Relaxed structures from a DFT study of O2 on P's site in free-standing monolayer phosphorene

They can include metastable forms and reference structures, such as a clean host or a free molecule. Learned potentials proposed many of the starting structures, and made any amorphous part.

A slab (O2P143, net moment 1 μB), relaxed in r2SCAN+rVV10:
145
Lattice="19.7268 0 0 0 27.5215 0 0 0 18" pbc="T T F"
P 0 26.576 7.441
O -0.001 0.547 7.572
P 1.761 25.41 8.024
P 17.966 25.41 8.023
P 3.209 27.079 8.084
P 16.518 27.079 8.084
P 1.62 2.821 8.179
P 18.108 2.822 8.179
P 0.001 4.332 8.214
P 0.001 22.446 8.21
P 3.302 22.467 8.245
P 16.425 22.467 8.245
P 4.924 25.677 8.193
P 14.804 25.676 8.192
P 4.891 2.731 8.316
P 14.837 2.731 8.316
P 1.661 20.993 8.26
P 4.952 21.016 8.311
P 8.224 21.049 8.323
P 11.504 21.049 8.323
P 14.776 21.016 8.312
P 18.067 20.993 8.26
P 6.575 22.511 8.275
P 9.864 22.523 8.293
P 13.153 22.511 8.275
P 8.217 25.692 8.264
P 11.511 25.692 8.264
P 6.558 27.156 8.272
P 9.864 27.163 8.31
P 13.17 27.156 8.272
P 8.206 2.695 8.393
P 11.522 2.695 8.393
P 3.293 4.241 8.364
P 6.566 4.168 8.402
P 9.864 4.154 8.42
P 13.162 4.168 8.402
P 16.435 4.241 8.364
P 1.654 7.333 8.398
P 4.937 7.309 8.432
P 14.791 7.309 8.432
P 18.074 7.333 8.398
P 0.001 8.794 8.432
P 3.303 8.792 8.441
P 16.424 8.792 8.441
P 0.001 13.346 8.449
P 1.648 16.443 8.404
P 4.94 16.444 8.413
P 8.224 16.449 8.419
P 11.504 16.449 8.419
P 14.788 16.444 8.413
P 18.08 16.443 8.404
P 0.001 17.907 8.375
P 3.295 17.909 8.378
P 6.581 17.917 8.391
P 9.864 17.922 8.392
P 13.147 17.917 8.391
P 16.433 17.909 8.379
P 8.22 7.284 8.453
P 11.508 7.284 8.453
P 9.864 8.75 8.469
P 6.589 8.765 8.459
P 13.14 8.765 8.459
P 1.647 11.879 8.451
P 4.937 11.876 8.461
P 8.223 11.873 8.466
P 11.505 11.873 8.467
P 14.791 11.876 8.461
P 18.081 11.879 8.451
P 3.293 13.345 8.452
P 6.581 13.343 8.458
P 9.864 13.343 8.46
P 13.147 13.343 8.458
P 16.435 13.345 8.453
P 3.042 0.384 10.182
P 16.686 0.384 10.181
O 0 1.207 10.214
P 1.607 24.818 10.2
P 18.121 24.818 10.199
P 1.478 2.014 10.268
P 18.25 2.014 10.268
P 0 23.326 10.268
P 3.273 23.366 10.305
P 6.553 23.395 10.339
P 13.175 23.395 10.339
P 16.455 23.366 10.306
P 4.898 24.856 10.288
P 8.208 24.855 10.345
P 11.52 24.855 10.345
P 14.83 24.856 10.289
P 6.484 0.372 10.384
P 9.864 0.381 10.429
P 13.244 0.371 10.384
P 4.764 1.804 10.354
P 14.964 1.804 10.354
P 0.001 5 10.369
P 0.001 18.788 10.441
P 3.289 18.785 10.447
P 16.438 18.785 10.447
P 1.646 20.254 10.38
P 4.937 20.252 10.421
P 8.218 20.263 10.43
P 11.509 20.263 10.43
P 14.791 20.252 10.421
P 18.082 20.253 10.38
P 9.864 23.391 10.363
P 8.17 1.84 10.463
P 11.558 1.839 10.463
P 3.278 4.996 10.479
P 6.555 4.966 10.502
P 9.864 4.955 10.516
P 13.173 4.966 10.502
P 16.45 4.995 10.479
P 8.214 6.424 10.529
P 11.514 6.424 10.529
P 1.638 6.468 10.471
P 4.928 6.459 10.511
P 14.8 6.459 10.511
P 18.09 6.468 10.471
P 0.001 9.585 10.535
P 3.29 9.586 10.541
P 16.438 9.586 10.541
P 1.645 11.056 10.541
P 18.083 11.056 10.541
P 0.001 14.187 10.532
P 3.289 14.186 10.535
P 6.578 14.187 10.54
P 9.864 14.186 10.541
P 13.149 14.187 10.54
P 16.439 14.186 10.535
P 1.645 15.657 10.508
P 4.934 15.657 10.516
P 8.222 15.658 10.522
P 11.506 15.658 10.522
P 14.794 15.657 10.516
P 18.083 15.657 10.508
P 6.582 18.783 10.463
P 9.864 18.796 10.462
P 13.146 18.783 10.463
P 6.578 9.58 10.552
P 9.864 9.576 10.559
P 13.15 9.58 10.552
P 8.222 11.05 10.557
P 11.506 11.05 10.557
P 4.936 11.054 10.551
P 14.792 11.054 10.551

A slab (O2P143, charge +1), relaxed in HSE06:
145
Lattice="19.7035 0 0 0 27.4992 0 0 0 18" pbc="T T F"
P 1.646 16.442 7.449
P 4.932 16.44 7.449
P 0.005 17.914 7.439
P 3.29 17.911 7.435
P 6.575 17.911 7.438
P 9.86 17.916 7.442
P 13.144 17.919 7.444
P 16.425 17.917 7.445
P 1.642 21.05 7.437
P 4.941 21.03 7.433
P 8.231 21.031 7.439
P 6.586 22.499 7.449
P 1.66 25.549 7.419
P 3.31 27.018 7.439
P 1.594 2.814 7.506
P 1.642 11.84 7.548
P 0.002 13.313 7.505
P 3.286 13.308 7.509
P 6.565 13.306 7.513
P 9.843 13.31 7.51
P 13.127 13.314 7.506
P 16.417 13.315 7.503
P 8.219 16.443 7.452
P 11.502 16.447 7.455
P 14.783 16.447 7.455
P 18.065 16.446 7.453
P 11.523 21.061 7.457
P 14.802 21.078 7.468
P 18.063 21.059 7.453
P 0.002 22.525 7.48
P 3.3 22.502 7.452
P 9.865 22.514 7.469
P 13.158 22.542 7.494
P 16.442 22.55 7.498
P 4.981 25.579 7.457
P 8.232 25.638 7.527
P 0.123 27.123 7.484
P 6.58 27.095 7.546
P 4.911 2.718 7.631
P 18.121 2.803 7.587
P 16.405 8.74 7.649
P 19.701 8.712 7.648
P 4.924 11.835 7.556
P 8.205 11.835 7.557
P 11.486 11.842 7.55
P 14.772 11.849 7.552
P 18.06 11.847 7.551
P 11.501 25.64 7.558
P 14.816 25.704 7.606
P 9.861 27.117 7.609
P 8.213 2.71 7.708
P 3.289 4.206 7.706
P 6.568 4.181 7.705
P 1.638 7.243 7.718
P 4.914 7.242 7.701
P 8.197 7.237 7.719
P 11.479 7.238 7.742
P 18.036 7.263 7.742
P 3.276 8.714 7.661
P 6.557 8.708 7.667
P 9.838 8.706 7.669
P 13.111 8.717 7.651
P 18.116 25.754 7.652
P 13.127 27.123 7.704
P 16.45 27.2 7.683
P 11.516 2.718 7.845
P 9.864 4.173 7.797
P 0.002 4.315 7.758
P 14.771 7.265 7.753
P 13.141 4.211 7.919
P 14.679 2.629 7.985
P 16.44 3.751 8.607
O 0.378 0.431 8.951
P 1.494 1.539 9.345
P 3.282 0.268 9.549
P 1.645 15.649 9.538
P 4.927 15.648 9.539
P 8.211 15.649 9.541
P 14.779 15.649 9.542
P 18.065 15.649 9.54
P 11.495 15.65 9.542
P 0.01 18.744 9.513
P 3.291 18.742 9.509
P 6.577 18.738 9.514
P 9.866 18.743 9.517
P 13.15 18.748 9.519
P 16.43 18.744 9.52
P 1.652 20.211 9.508
P 4.936 20.207 9.509
P 8.22 20.206 9.514
P 11.507 20.214 9.524
P 14.792 20.215 9.53
P 18.072 20.211 9.52
P 3.301 23.302 9.534
P 6.579 23.288 9.54
P 1.664 24.775 9.519
P 4.945 24.764 9.535
P 0.003 14.182 9.563
P 3.285 14.18 9.566
P 6.569 14.181 9.569
P 9.853 14.182 9.568
P 13.136 14.182 9.564
P 16.421 14.183 9.561
P 0.03 23.304 9.571
P 9.854 23.284 9.564
P 13.159 23.318 9.59
P 16.46 23.331 9.594
P 8.216 24.758 9.584
P 11.49 24.757 9.608
P 14.807 24.788 9.64
P 6.513 0.343 9.656
P 9.781 0.338 9.728
P 4.859 1.806 9.667
P 17.664 2.294 9.716
P 3.278 9.609 9.708
P 6.559 9.606 9.713
P 9.842 9.613 9.712
P 13.126 9.628 9.694
P 16.412 9.637 9.693
P 19.698 9.621 9.693
P 1.639 11.082 9.651
P 4.92 11.078 9.66
P 8.199 11.078 9.661
P 11.48 11.087 9.653
P 14.766 11.097 9.655
P 18.062 11.093 9.654
P 18.114 24.793 9.667
P 16.425 0.437 9.791
P 8.149 1.817 9.751
P 3.269 4.958 9.814
P 6.545 4.972 9.798
P 4.905 6.442 9.792
P 1.657 6.472 9.822
P 8.172 6.462 9.817
P 13.003 0.224 9.85
P 11.434 1.781 9.882
P 9.828 5.006 9.87
P 19.681 5.035 9.892
P 11.444 6.514 9.862
P 14.706 6.647 9.888
P 18.119 6.615 9.867
P 14.623 1.683 10.01
P 13.127 5.088 9.975
P 16.396 5.32 10.227
O 1.147 2.248 10.581

A slab (O2P143, charge +1), relaxed in HSE06:
145
Lattice="19.7035 0 0 0 27.4992 0 0 0 18" pbc="T T F"
P 0 26.595 7.223
P 18.105 2.749 7.625
P 1.605 2.795 7.6
P 19.691 4.282 7.641
P 4.932 7.275 7.64
P 14.774 7.271 7.635
P 18.052 7.308 7.611
P 3.293 8.749 7.629
P 6.583 8.733 7.63
P 9.851 8.708 7.64
P 13.12 8.724 7.627
P 0.01 8.758 7.62
P 16.398 8.765 7.607
P 1.645 11.868 7.592
P 4.931 11.866 7.596
P 8.214 11.865 7.599
P 11.49 11.866 7.596
P 14.77 11.87 7.591
P 18.06 11.87 7.587
P 0.002 13.336 7.589
P 3.289 13.335 7.591
P 6.573 13.336 7.592
P 9.851 13.339 7.593
P 13.129 13.339 7.589
P 16.415 13.337 7.587
P 1.647 16.47 7.579
P 4.935 16.472 7.589
P 8.214 16.478 7.6
P 11.49 16.478 7.599
P 14.77 16.472 7.587
P 18.059 16.47 7.578
P 0.001 17.933 7.614
P 3.29 17.938 7.613
P 6.572 17.948 7.62
P 13.132 17.948 7.619
P 16.415 17.938 7.611
P 9.852 17.953 7.627
P 16.5 26.978 7.633
P 4.874 2.648 7.743
P 14.82 2.651 7.713
P 6.551 4.087 7.746
P 9.849 4.08 7.743
P 13.145 4.092 7.721
P 3.302 4.184 7.742
P 16.415 4.16 7.676
P 8.207 7.243 7.661
P 11.492 7.24 7.66
P 1.65 7.281 7.653
P 1.647 21.091 7.677
P 4.932 21.085 7.697
P 8.212 21.084 7.707
P 11.494 21.083 7.706
P 14.772 21.082 7.693
P 18.059 21.09 7.674
P 9.854 22.554 7.744
P 13.133 22.555 7.746
P 3.208 26.977 7.68
P 8.193 2.618 7.793
P 11.506 2.619 7.78
P 0.001 22.536 7.833
P 3.287 22.548 7.795
P 16.417 22.545 7.787
P 6.573 22.556 7.752
P 1.644 25.412 7.785
P 18.055 25.409 7.762
P 4.925 25.577 7.773
P 8.209 25.632 7.785
P 11.502 25.637 7.784
P 14.784 25.584 7.761
P 6.54 27.082 7.784
P 9.854 27.107 7.803
P 13.171 27.087 7.778
O 0.013 1.13 9.524
P 1.46 1.869 9.603
P 18.061 15.632 9.649
P 16.645 0.374 9.69
P 18.231 1.981 9.712
P 16.437 5.026 9.743
P 19.677 5.059 9.744
P 11.499 6.438 9.749
P 1.641 6.504 9.75
P 4.929 6.493 9.731
P 14.779 6.471 9.724
P 18.045 6.529 9.698
P 3.288 9.593 9.698
P 6.572 9.585 9.696
P 9.852 9.579 9.7
P 13.133 9.583 9.692
P 16.413 9.594 9.681
P 19.701 9.595 9.691
P 11.491 11.05 9.678
P 1.644 11.06 9.675
P 4.933 11.057 9.679
P 8.214 11.052 9.681
P 14.769 11.058 9.673
P 18.057 11.061 9.669
P 0 14.168 9.663
P 3.286 14.167 9.666
P 6.57 14.166 9.667
P 9.852 14.167 9.669
P 13.133 14.167 9.665
P 16.418 14.167 9.663
P 1.643 15.632 9.65
P 4.929 15.634 9.661
P 8.211 15.636 9.67
P 11.493 15.637 9.67
P 14.776 15.634 9.659
P 0 18.724 9.704
P 3.289 18.72 9.707
P 6.572 18.726 9.716
P 9.853 18.731 9.723
P 13.134 18.726 9.715
P 16.416 18.72 9.704
P 1.645 20.178 9.729
P 4.927 20.191 9.749
P 14.778 20.191 9.746
P 18.059 20.178 9.726
P 3.096 0.318 9.751
P 4.78 1.808 9.814
P 14.941 1.821 9.785
P 3.287 5.029 9.814
P 6.544 4.993 9.79
P 9.851 4.973 9.789
P 13.155 4.982 9.771
P 8.206 6.442 9.75
P 8.21 20.2 9.76
P 11.496 20.2 9.759
P 9.856 23.336 9.839
P 13.14 23.335 9.843
P 6.493 0.377 9.867
P 9.858 0.39 9.895
P 13.227 0.386 9.86
P 8.171 1.851 9.887
P 11.543 1.855 9.877
P 19.698 23.237 9.949
P 3.307 23.285 9.898
P 6.572 23.331 9.85
P 16.397 23.289 9.887
P 1.624 24.701 9.907
P 18.075 24.708 9.89
P 4.92 24.798 9.869
P 8.211 24.807 9.861
P 11.499 24.809 9.859
P 14.789 24.805 9.859
O 1.615 2.739 10.777

A slab (O2P143, net moment 1 μB), relaxed in HSE06:
145
Lattice="19.7035 0 0 0 27.4992 0 0 0 18" pbc="T T F"
P 3.339 26.952 7.435
P 1.577 2.725 7.456
P 4.88 2.69 7.541
P 1.679 25.493 7.465
P 5.008 25.516 7.495
P 6.601 27.04 7.522
P 0.154 27.082 7.506
P 8.178 2.698 7.564
P 11.46 2.709 7.613
P 3.24 4.158 7.612
P 6.528 4.16 7.57
P 9.816 4.174 7.589
P 13.097 4.18 7.625
P 16.364 4.171 7.625
P 1.615 7.261 7.611
P 4.89 7.268 7.588
P 8.174 7.277 7.584
P 11.459 7.285 7.582
P 14.744 7.289 7.587
P 18.034 7.277 7.588
P 3.251 8.736 7.587
P 6.53 8.74 7.583
P 19.684 8.738 7.588
P 9.814 8.75 7.577
P 13.1 8.759 7.57
P 16.395 8.751 7.578
P 1.632 11.864 7.569
P 4.915 11.867 7.569
P 8.197 11.868 7.569
P 11.48 11.868 7.568
P 14.766 11.866 7.567
P 18.052 11.864 7.567
P 3.273 13.335 7.568
P 6.557 13.338 7.568
P 9.84 13.338 7.569
P 13.125 13.336 7.567
P 16.411 13.334 7.566
P 19.695 13.334 7.566
P 1.648 16.454 7.567
P 4.936 16.454 7.568
P 8.224 16.455 7.573
P 11.508 16.457 7.576
P 14.787 16.456 7.574
P 18.067 16.456 7.57
P 0.007 17.924 7.573
P 3.293 17.922 7.571
P 6.581 17.921 7.575
P 9.867 17.925 7.58
P 13.149 17.928 7.58
P 16.428 17.927 7.579
P 1.653 21.036 7.572
P 4.958 21.009 7.569
P 8.255 21.016 7.579
P 11.541 21.05 7.593
P 14.817 21.073 7.604
P 18.072 21.052 7.588
P 0.013 22.512 7.596
P 3.317 22.48 7.568
P 6.606 22.476 7.566
P 9.886 22.501 7.585
P 13.172 22.533 7.606
P 16.455 22.547 7.613
P 8.26 25.592 7.558
P 11.543 25.626 7.598
P 9.882 27.079 7.576
P 13.161 27.125 7.637
P 14.727 2.702 7.672
P 19.628 4.162 7.684
P 14.855 25.709 7.657
P 18.128 25.744 7.707
P 16.483 27.21 7.717
P 17.997 2.692 7.839
O 0.432 0.377 8.97
P 1.54 1.509 9.322
P 3.329 0.25 9.523
P 6.546 0.368 9.601
P 4.88 1.81 9.591
P 8.165 1.854 9.632
P 13.112 9.582 9.646
P 1.623 11.046 9.649
P 4.905 11.048 9.648
P 8.186 11.047 9.647
P 11.47 11.05 9.646
P 14.758 11.048 9.645
P 18.044 11.048 9.647
P -0.001 14.158 9.643
P 3.282 14.16 9.644
P 6.566 14.161 9.645
P 9.852 14.159 9.646
P 13.136 14.156 9.645
P 16.42 14.157 9.643
P 1.64 15.628 9.642
P 4.925 15.629 9.644
P 8.211 15.629 9.648
P 11.496 15.627 9.649
P 14.779 15.625 9.647
P 18.061 15.626 9.644
P 3.298 18.74 9.649
P 1.659 20.211 9.647
P 4.947 20.204 9.65
P 3.324 23.311 9.636
P 6.608 23.303 9.64
P 1.686 24.784 9.584
P 4.97 24.772 9.599
P 8.239 24.783 9.642
P 9.817 0.4 9.654
P 13.077 0.425 9.717
P 11.435 1.887 9.69
P 3.242 4.959 9.702
P 6.528 4.971 9.652
P 9.811 4.997 9.665
P 13.093 5.025 9.692
P 16.366 5.036 9.687
P 4.884 6.433 9.663
P 1.623 6.462 9.702
P 8.161 6.452 9.661
P 11.442 6.48 9.666
P 14.729 6.506 9.676
P 18.031 6.48 9.672
P 3.264 9.578 9.657
P 6.544 9.577 9.655
P 9.827 9.58 9.651
P 16.4 9.58 9.651
P 19.684 9.578 9.658
P 0.015 18.744 9.652
P 6.589 18.735 9.655
P 9.879 18.741 9.66
P 13.162 18.748 9.659
P 16.437 18.744 9.659
P 8.234 20.205 9.658
P 11.519 20.215 9.666
P 14.802 20.22 9.671
P 18.078 20.213 9.658
P 0.042 23.325 9.673
P 9.888 23.324 9.661
P 13.18 23.355 9.684
P 16.469 23.373 9.694
P 11.521 24.805 9.674
P 14.819 24.835 9.713
P 18.132 24.829 9.74
P 16.391 0.515 9.807
P 14.693 1.911 9.768
P 19.673 5.004 9.75
P 17.833 2.163 9.967
O 1.237 2.226 10.565

A slab (O2P143, net moment 1 μB), relaxed in HSE06:
145
Lattice="19.7035 0 0 0 27.4992 0 0 0 18" pbc="T T F"
P 0.003 26.749 7.165
P 18.03 25.449 7.541
P 1.644 11.857 7.63
P 4.93 11.856 7.635
P 8.212 11.854 7.638
P 11.49 11.855 7.636
P 14.771 11.859 7.631
P 18.06 11.859 7.626
P 0.001 13.326 7.61
P 3.287 13.325 7.615
P 6.572 13.325 7.619
P 9.851 13.326 7.62
P 13.129 13.328 7.616
P 16.415 13.327 7.61
P 1.646 16.448 7.589
P 18.058 16.449 7.587
P 4.933 16.451 7.598
P 8.213 16.456 7.604
P 11.49 16.456 7.603
P 14.771 16.451 7.595
P 0 17.915 7.589
P 3.289 17.918 7.596
P 6.572 17.924 7.607
P 9.851 17.929 7.61
P 13.132 17.925 7.605
P 16.415 17.918 7.593
P 1.656 21.027 7.594
P 4.94 21.041 7.634
P 14.764 21.04 7.628
P 18.049 21.026 7.59
P 8.214 21.064 7.647
P 11.491 21.064 7.645
P 0 22.483 7.625
P 3.294 22.502 7.64
P 16.411 22.501 7.631
P 1.673 25.445 7.558
P 16.505 27.049 7.601
P 1.598 2.82 7.669
P 18.109 2.775 7.694
P 19.69 4.311 7.725
P 8.206 7.246 7.733
P 11.491 7.242 7.734
P 1.65 7.279 7.73
P 4.932 7.276 7.712
P 14.774 7.27 7.71
P 18.051 7.305 7.691
P 3.291 8.748 7.691
P 6.581 8.735 7.693
P 9.85 8.71 7.703
P 13.121 8.724 7.692
P 0.009 8.754 7.684
P 16.399 8.762 7.672
P 6.568 22.527 7.661
P 9.853 22.537 7.67
P 13.137 22.527 7.654
P 4.915 25.646 7.694
P 8.206 25.67 7.735
P 11.501 25.674 7.733
P 14.793 25.652 7.679
P 3.199 27.044 7.652
P 8.191 2.648 7.85
P 11.503 2.649 7.836
P 4.872 2.67 7.808
P 14.816 2.676 7.775
P 6.546 4.111 7.824
P 9.846 4.107 7.82
P 13.145 4.119 7.798
P 3.297 4.203 7.826
P 16.416 4.181 7.759
P 6.545 27.126 7.767
P 9.852 27.139 7.794
P 13.162 27.131 7.759
O 0.008 1.169 9.629
P 16.647 0.37 9.687
P 1.465 1.879 9.667
P 16.413 9.605 9.739
P 19.701 9.606 9.748
P 1.643 11.072 9.722
P 4.932 11.069 9.726
P 8.213 11.063 9.727
P 11.491 11.061 9.724
P 14.77 11.07 9.72
P 18.057 11.072 9.716
P -0.001 14.167 9.679
P 3.284 14.167 9.684
P 6.569 14.166 9.688
P 9.852 14.166 9.69
P 13.133 14.167 9.686
P 16.419 14.167 9.68
P 1.642 15.634 9.669
P 4.927 15.634 9.676
P 8.211 15.635 9.682
P 11.492 15.636 9.681
P 14.776 15.634 9.674
P 18.061 15.635 9.667
P -0.001 18.732 9.668
P 3.284 18.73 9.677
P 6.572 18.731 9.691
P 9.853 18.739 9.692
P 13.133 18.731 9.688
P 16.419 18.73 9.673
P 1.643 20.197 9.669
P 4.928 20.197 9.7
P 8.209 20.205 9.71
P 11.496 20.206 9.708
P 14.776 20.198 9.696
P 18.06 20.198 9.666
P 3.273 23.297 9.727
P 6.555 23.327 9.748
P 13.156 23.332 9.739
P 16.43 23.302 9.716
P 19.698 23.261 9.712
P 1.609 24.745 9.681
P 14.808 24.793 9.742
P 18.089 24.754 9.668
P 3.085 0.309 9.754
P 14.937 1.809 9.829
P 18.218 1.99 9.776
P 16.434 5.036 9.83
P 19.678 5.073 9.831
P 1.642 6.519 9.833
P 4.927 6.509 9.806
P 8.205 6.459 9.827
P 11.498 6.454 9.826
P 14.778 6.484 9.803
P 18.044 6.541 9.784
P 3.287 9.604 9.754
P 6.571 9.597 9.753
P 9.851 9.591 9.757
P 13.133 9.595 9.75
P 9.855 23.33 9.758
P 4.9 24.785 9.755
P 8.202 24.793 9.788
P 11.507 24.795 9.784
P 6.491 0.362 9.87
P 9.857 0.378 9.901
P 13.225 0.371 9.86
P 4.777 1.793 9.862
P 8.168 1.837 9.926
P 11.542 1.842 9.915
P 3.288 5.041 9.9
P 6.543 5.009 9.871
P 9.849 4.989 9.869
P 13.152 4.995 9.852
O 1.664 2.753 10.835

A slab (O2P143, charge -1), relaxed in r2SCAN+rVV10:
145
Lattice="19.7268 0 0 0 27.5215 0 0 0 18" pbc="T T F"
P 1.53 2.651 7.449
P 4.879 2.672 7.43
P 8.178 2.714 7.389
P 11.466 2.743 7.394
P 14.76 2.788 7.406
P 6.511 4.164 7.425
P 9.809 4.199 7.401
P 13.098 4.222 7.417
P 16.345 4.336 7.374
P 11.462 7.345 7.447
P 1.69 25.514 7.394
P 5.026 25.516 7.403
P 8.285 25.586 7.433
P 3.364 26.964 7.356
P 6.626 27.035 7.395
P 9.916 27.067 7.411
P 13.208 27.109 7.446
P 17.948 2.772 7.544
P 3.196 4.09 7.533
P 19.651 4.161 7.52
P 1.607 7.269 7.519
P 4.878 7.286 7.492
P 8.17 7.316 7.469
P 14.736 7.337 7.456
P 18.047 7.282 7.492
P 19.697 8.745 7.524
P 3.237 8.752 7.523
P 6.513 8.766 7.506
P 9.806 8.797 7.49
P 13.1 8.827 7.481
P 16.413 8.771 7.499
P 1.626 11.878 7.546
P 4.911 11.887 7.544
P 8.197 11.894 7.536
P 11.486 11.894 7.536
P 14.782 11.884 7.534
P 18.07 11.877 7.541
P 1.66 21.04 7.543
P 4.974 21 7.523
P 8.28 21.006 7.528
P 11.572 21.043 7.546
P 3.334 22.476 7.51
P 6.628 22.464 7.493
P 9.914 22.491 7.509
P 13.202 22.532 7.546
P 11.58 25.615 7.461
P 14.902 25.692 7.543
P 16.43 13.349 7.557
P 19.713 13.348 7.562
P 3.267 13.351 7.56
P 6.553 13.36 7.555
P 9.844 13.364 7.551
P 13.139 13.355 7.553
P 1.648 16.461 7.567
P 4.94 16.459 7.562
P 8.236 16.459 7.563
P 11.528 16.461 7.567
P 14.811 16.462 7.571
P 18.092 16.463 7.572
P 0.008 17.932 7.571
P 3.296 17.927 7.561
P 6.59 17.925 7.558
P 9.884 17.926 7.562
P 13.172 17.933 7.567
P 16.452 17.934 7.575
P 14.852 21.079 7.572
P 18.104 21.059 7.567
P 0.022 22.522 7.562
P 16.489 22.558 7.575
P 0.175 27.12 7.569
P 16.52 27.203 7.641
P 18.178 25.766 7.678
O 0.588 0.212 9.086
P 3.405 0.249 9.449
P 1.581 1.469 9.366
P 6.606 0.369 9.476
P 9.868 0.417 9.478
P 13.145 0.487 9.494
P 4.941 1.803 9.49
P 8.213 1.859 9.465
P 11.475 1.907 9.473
P 14.754 1.968 9.51
P 6.531 4.964 9.522
P 9.82 4.998 9.499
P 13.097 5.026 9.513
P 16.357 4.998 9.505
P 8.164 6.446 9.536
P 11.449 6.481 9.518
P 14.737 6.499 9.53
P 1.718 24.799 9.526
P 5.002 24.786 9.524
P 8.269 24.807 9.541
P 18.023 2.124 9.606
P 3.232 4.937 9.614
P 19.668 4.954 9.624
P 1.594 6.421 9.605
P 4.875 6.414 9.563
P 18.029 6.439 9.572
P 3.259 9.565 9.617
P 6.541 9.571 9.603
P 9.828 9.581 9.594
P 13.11 9.583 9.59
P 16.408 9.56 9.602
P 19.698 9.558 9.62
P 1.613 11.031 9.628
P 4.899 11.04 9.623
P 8.182 11.045 9.614
P 14.77 11.038 9.613
P 18.055 11.029 9.622
P 11.469 11.056 9.617
P 6.571 14.17 9.649
P 9.86 14.168 9.647
P 13.15 14.16 9.649
P 3.311 18.76 9.645
P 6.606 18.753 9.643
P 9.9 18.757 9.647
P 1.67 20.233 9.638
P 4.963 20.223 9.627
P 8.253 20.223 9.63
P 11.54 20.234 9.641
P 3.353 23.324 9.58
P 6.641 23.321 9.566
P 0.062 23.351 9.643
P 9.921 23.355 9.581
P 13.205 23.387 9.622
P 11.551 24.842 9.569
P 14.841 24.876 9.632
P 16.471 0.627 9.673
P 3.283 14.167 9.653
P 16.438 14.159 9.653
P 19.724 14.162 9.656
P 1.64 15.636 9.656
P 4.928 15.639 9.652
P 8.218 15.64 9.652
P 11.51 15.633 9.654
P 14.796 15.63 9.658
P 18.081 15.631 9.659
P 0.023 18.766 9.657
P 13.184 18.768 9.653
P 16.462 18.765 9.663
P 14.826 20.242 9.659
P 18.106 20.236 9.656
P 16.491 23.405 9.659
P 18.165 24.856 9.715
O 1.392 2.172 10.644

A slab (O2P143, charge -1, net moment 2 μB), relaxed in r2SCAN+rVV10:
145
Lattice="19.7268 0 0 0 27.5215 0 0 0 18" pbc="T T F"
P 1.593 2.725 7.446
P 3.347 26.982 7.431
P 4.9 2.695 7.536
P 1.681 25.528 7.458
P 5.018 25.543 7.481
P 8.274 25.613 7.543
P 0.153 27.118 7.507
P 6.616 27.063 7.51
P 8.201 2.701 7.558
P 11.484 2.711 7.61
P 3.256 4.161 7.61
P 6.549 4.164 7.571
P 9.839 4.177 7.591
P 13.124 4.182 7.632
P 16.399 4.162 7.642
P 1.626 7.267 7.636
P 4.908 7.273 7.609
P 8.195 7.282 7.6
P 11.482 7.289 7.601
P 14.772 7.291 7.612
P 18.065 7.281 7.618
P 3.266 8.741 7.615
P 6.549 8.745 7.607
P 19.716 8.742 7.62
P 9.837 8.755 7.599
P 13.125 8.761 7.596
P 16.423 8.754 7.608
P 1.643 11.871 7.605
P 4.93 11.874 7.601
P 8.216 11.875 7.597
P 11.502 11.874 7.596
P 14.791 11.873 7.6
P 18.081 11.87 7.604
P -0.001 13.339 7.601
P 3.286 13.341 7.6
P 6.574 13.344 7.595
P 9.86 13.344 7.595
P 13.148 13.342 7.597
P 16.438 13.339 7.6
P 1.656 16.463 7.592
P 4.949 16.462 7.589
P 8.241 16.463 7.59
P 11.528 16.466 7.594
P 14.81 16.465 7.597
P 18.095 16.465 7.597
P 0.013 17.932 7.595
P 3.303 17.93 7.587
P 6.596 17.929 7.587
P 9.885 17.933 7.591
P 13.171 17.936 7.595
P 16.453 17.934 7.599
P 4.968 21.026 7.568
P 8.269 21.028 7.574
P 1.66 21.052 7.577
P 11.559 21.062 7.591
P 14.84 21.088 7.609
P 18.098 21.066 7.596
P 0.018 22.527 7.601
P 3.325 22.496 7.566
P 6.62 22.489 7.557
P 9.902 22.514 7.575
P 13.192 22.546 7.603
P 16.48 22.562 7.617
P 11.559 25.644 7.584
P 14.872 25.721 7.645
P 9.899 27.099 7.563
P 13.18 27.141 7.625
P 14.754 2.703 7.673
P 19.663 4.158 7.692
P 18.157 25.768 7.699
P 16.502 27.222 7.7
P 18.036 2.679 7.842
O 0.436 0.386 8.991
P 1.557 1.519 9.327
P 3.344 0.253 9.537
P 6.562 0.367 9.613
P 4.896 1.811 9.605
P 8.184 1.851 9.644
P 3.333 23.339 9.648
P 6.619 23.325 9.65
P 1.692 24.812 9.593
P 4.984 24.797 9.605
P 9.834 0.395 9.665
P 13.097 0.414 9.727
P 11.456 1.878 9.705
P 3.258 4.948 9.722
P 6.549 4.964 9.679
P 9.833 4.991 9.694
P 13.117 5.018 9.724
P 16.395 5.027 9.724
P 4.902 6.424 9.698
P 8.181 6.447 9.695
P 1.638 6.452 9.737
P 11.466 6.474 9.703
P 14.756 6.497 9.715
P 18.064 6.47 9.713
P 3.281 9.581 9.704
P 6.563 9.579 9.7
P 9.848 9.582 9.697
P 13.135 9.583 9.694
P 16.426 9.583 9.701
P 19.717 9.581 9.708
P 1.637 11.049 9.701
P 8.206 11.05 9.695
P 18.073 11.05 9.7
P 4.923 11.051 9.697
P 11.493 11.051 9.694
P 14.781 11.05 9.696
P 0.007 14.172 9.693
P 3.296 14.174 9.692
P 6.584 14.174 9.691
P 9.87 14.172 9.692
P 13.157 14.168 9.693
P 16.444 14.169 9.693
P 1.652 15.641 9.688
P 4.941 15.643 9.687
P 8.229 15.642 9.69
P 11.516 15.639 9.692
P 14.801 15.637 9.692
P 18.089 15.638 9.691
P 0.022 18.765 9.687
P 3.311 18.76 9.68
P 6.604 18.755 9.683
P 9.895 18.76 9.688
P 13.18 18.768 9.691
P 16.46 18.764 9.694
P 1.669 20.23 9.673
P 4.96 20.225 9.672
P 8.249 20.225 9.679
P 11.537 20.234 9.689
P 14.823 20.239 9.698
P 18.105 20.232 9.686
P 9.901 23.343 9.671
P 0.047 23.353 9.69
P 13.197 23.374 9.699
P 16.493 23.397 9.712
P 8.253 24.803 9.65
P 11.536 24.824 9.682
P 14.837 24.855 9.723
P 18.158 24.856 9.75
P 16.418 0.503 9.81
P 14.716 1.897 9.785
P 19.709 4.993 9.777
P 17.878 2.127 9.974
O 1.256 2.255 10.569
